Relaxed surfaces of Na2FeN2 (Ibam)

Miller indices refer to the conventional cell with roughly a = 5.5 Å, b = 9.5 Å, c = 4.8 Å. A slab's termination, or an adsorbate's site, needn't be the most stable one. Unless it was free, the lattice is the bulk crystal's, which may come from another functional.

A (011) slab (12 Fe, 24 N and 24 Na atoms, net moment 1 μB), relaxed in PBEsol:
60
Lattice="5.9925 0 0 -0.8819 9.8195 0 0 0 26.7117" pbc="T T F"
Na 0.115 5.678 7.234
Na 4.008 1.155 7.297
Na 0.74 2.584 7.3
Na 2.96 7.449 7.444
N 4.523 3.563 7.502
N 0.703 8.204 7.64
Fe 3.44 4.555 8.309
Fe -0.177 9.436 8.28
N 1.702 4.391 8.575
N 4.112 9.256 8.64
N 1.233 0.546 9.681
Na -0.577 7.139 9.69
Na 2.797 2.312 9.795
Na -0.282 3.674 9.834
N 3.884 5.334 9.815
Na 2.144 8.729 9.913
Fe 5.519 0.242 10.213
Fe 2.129 5.156 10.187
N 4.783 1.716 10.879
N 1.41 6.625 10.87
N 1.758 4.022 11.524
N 4.337 8.961 11.581
Na 3.781 6.635 11.937
Na 1.181 1.711 11.978
Fe 4.504 0.654 12.303
Na 4.065 3.522 12.345
Fe 1.109 5.538 12.281
Na 0.596 8.37 12.441
N 2.9 0.417 13.069
N 5.494 5.322 13.052
N 1.914 6.436 13.643
N 5.312 1.531 13.66
Na 3.336 8.303 14.271
Fe 3.705 1.315 14.43
Na 0.749 3.331 14.367
Fe 0.31 6.199 14.408
Na 3.634 5.142 14.733
Na 1.033 0.217 14.775
N -0.404 7.712 15.131
N 3.057 2.831 15.187
N 3.405 0.227 15.842
N 0.032 5.137 15.832
Fe 2.686 1.697 16.525
Fe 5.287 6.611 16.499
Na 1.788 7.943 16.799
N 0.931 1.519 16.897
Na 5.096 3.179 16.878
Na 2.018 4.541 16.917
N 3.581 6.306 17.031
Na 4.51 9.534 17.021
N 3.113 2.462 18.137
N -0.179 7.416 18.071
Fe 1.374 2.298 18.403
Fe 4.109 7.236 18.431
N 3.23 8.468 19.072
N 0.291 3.29 19.21
Na 0.973 9.224 19.268
Na 4.074 4.269 19.412
Na 0.806 5.698 19.414
Na 4.699 1.175 19.477

A (211) slab (20 Fe, 40 N and 40 Na atoms), relaxed in PBEsol with the first 28 atoms held:
100
Lattice="8.9808 0 0 0.3954 11.9801 0 0 0 25.3871" pbc="T T F"
Fe 0.608 3.695 10.956
N 1.377 5.348 11.027
Fe 0.805 9.685 10.956
N 1.574 11.338 11.027
N 6.951 1.17 12.044
N 7.148 7.16 12.044
Fe 7.72 2.823 12.114
Fe 7.918 8.813 12.114
Na 2.962 3.853 12.458
Na 5.27 5.37 12.494
Na 3.16 9.843 12.458
Na 5.467 11.36 12.494
N 0.481 2.986 12.632
N 0.679 8.976 12.632
N 4.11 1.789 12.755
N 4.307 7.779 12.755
Na 1.629 0.922 12.929
Na 8.5 5.395 12.894
Na 1.826 6.912 12.929
Na 8.697 11.385 12.894
Fe 5.852 1.951 13.273
N 6.621 3.604 13.344
Fe 6.049 7.941 13.273
N 6.819 9.594 13.344
Fe 3.983 1.079 14.431
N 3.412 5.416 14.36
Fe 4.181 7.069 14.431
N 3.609 11.406 14.36
Na 0.854 0.399 6.646
Na 6.521 2.514 6.614
Na 1.052 6.389 6.646
Na 6.718 8.504 6.614
Fe 6.113 0.004 7.695
Na 3.314 2.748 7.689
N 5.512 4.424 7.681
Fe 6.311 5.994 7.695
Na 3.512 8.738 7.688
N 5.71 10.414 7.681
N 7.741 0.416 7.765
N 7.939 6.406 7.764
N 2.56 5.215 8.129
N 2.757 11.205 8.129
Na 8.862 4.16 8.268
Na 9.06 10.15 8.269
N 4.885 0.969 8.499
N 5.083 6.959 8.499
Fe 4.273 5.342 8.598
Fe 4.471 11.332 8.599
Na 0.16 1.136 9.666
Na 5.759 2.89 9.738
N 1.718 2.951 9.734
Na 0.358 7.126 9.666
N 1.916 8.941 9.734
Na 5.957 8.88 9.738
Fe 2.434 4.586 9.803
Fe 2.632 10.576 9.803
Na 6.82 5.685 10.239
Na 7.018 11.675 10.239
N 4.17 4.795 10.293
N 4.368 10.785 10.293
Na 3.284 1.284 10.516
N 7.874 3.561 10.489
Na 3.481 7.274 10.516
N 8.071 9.551 10.489
N 5.698 1.214 14.898
Na 1.307 3.49 14.871
N 5.896 7.204 14.898
Na 1.505 9.48 14.871
Na 6.949 5.08 15.148
N 0.618 5.97 15.094
Na 7.147 11.07 15.148
N 0.816 11.96 15.094
Fe 2.156 0.189 15.584
Na 7.812 1.884 15.649
Fe 2.354 6.179 15.584
Na 8.01 7.874 15.649
N 2.873 1.823 15.653
Na 4.431 3.639 15.721
N 3.071 7.814 15.653
Na 4.628 9.629 15.721
Fe 0.516 5.423 16.789
Fe 0.713 11.413 16.789
N 8.687 3.805 16.888
N 8.885 9.796 16.888
Na 4.71 0.615 17.119
Na 4.907 6.605 17.119
N 2.229 5.549 17.258
N 2.426 11.539 17.258
N 5.831 4.359 17.623
N 6.028 10.349 17.623
N 8.06 0.351 17.706
Na 1.277 2.027 17.699
Fe 7.458 4.77 17.692
N 8.257 6.341 17.706
Na 1.475 8.017 17.699
Fe 7.656 10.76 17.692
Na 3.737 4.376 18.741
Na 3.935 10.366 18.741
Na 7.051 2.26 18.773
Na 7.249 8.25 18.773

A (110) slab (16 Fe, 32 N and 32 Na atoms, net moment 3.3 μB), relaxed in PBEsol:
80
Lattice="5.9925 0 0 -2.259 8.692 0 0 0 34.2225" pbc="T T F"
Na 0.135 7.487 7.395
Na 5.675 0.7 8.19
Na 1.411 3.233 8.426
N 3.332 1.041 8.596
N -0.083 5.262 8.716
Na 3.073 6.197 8.92
N -1.034 7.945 9.555
N 3.215 3.853 9.768
Fe 3.815 2.172 9.88
Fe -1.032 4.242 9.872
Fe 2.849 0.009 9.982
N -0.38 2.53 9.999
Fe -0.164 6.454 10.033
N 1.443 7.154 10.504
Na 5.515 0.147 10.996
Na 1.476 4.58 11.109
N 3.291 1.187 11.321
N -0.841 5.398 11.324
Na 1.187 2.021 12.04
Na 3.172 6.4 12.202
Na 4.173 3.338 12.384
Na 0.097 7.709 12.547
N -1.974 8.542 13.346
N 2.222 4.224 13.369
Na 3.923 0.927 13.707
Na -0.219 5.206 13.719
N -0.198 2.668 14.191
N 1.631 7.012 14.337
Fe 0.53 1.062 14.685
Fe 1.471 3.226 14.687
Fe 2.392 5.41 14.734
Fe 3.315 7.586 14.733
N 2.199 1.627 15.175
N 4.067 5.978 15.165
Na 4.074 3.387 15.714
Na -0.092 7.774 15.789
N 5.801 0.106 16.076
N 1.651 4.417 16.067
Na 3.77 0.958 17.005
Na -0.354 5.298 16.978
Na 0.755 2.246 17.218
Na 2.62 6.599 17.244
N 4.717 3.098 18.146
N 0.615 7.479 18.156
Na 2.358 4.122 18.433
Na -1.808 8.51 18.508
N 2.326 1.577 19.047
N 4.191 5.918 19.057
Fe 3.995 2.142 19.537
Fe -1.049 4.31 19.49
Fe -0.126 6.487 19.489
Fe 0.795 8.67 19.535
N 0.635 4.885 19.885
N 4.723 0.537 20.032
Na 0.602 2.278 20.515
Na 2.485 6.69 20.503
N 4.24 3.354 20.876
N 0.044 7.672 20.853
Na 2.169 4.188 21.675
Na -1.907 8.558 21.838
Na -0.906 5.496 22.021
Na 3.338 1.183 22.183
N 1.234 2.017 22.902
N 3.107 6.499 22.899
Na 0.79 7.316 23.113
Na 5.003 3.058 23.226
N 0.823 4.743 23.718
N 4.905 0.674 24.223
Fe 1.677 3.195 24.241
Fe 2.43 5.442 24.189
Fe 0.71 1.032 24.342
Fe 3.298 7.654 24.35
N -0.949 8.043 24.454
N 3.3 3.951 24.667
Na -0.807 5.7 25.302
N 2.349 6.635 25.507
N 1.193 2.164 25.627
Na 0.855 8.663 25.796
Na 4.843 2.505 26.032
Na 2.131 4.409 26.827
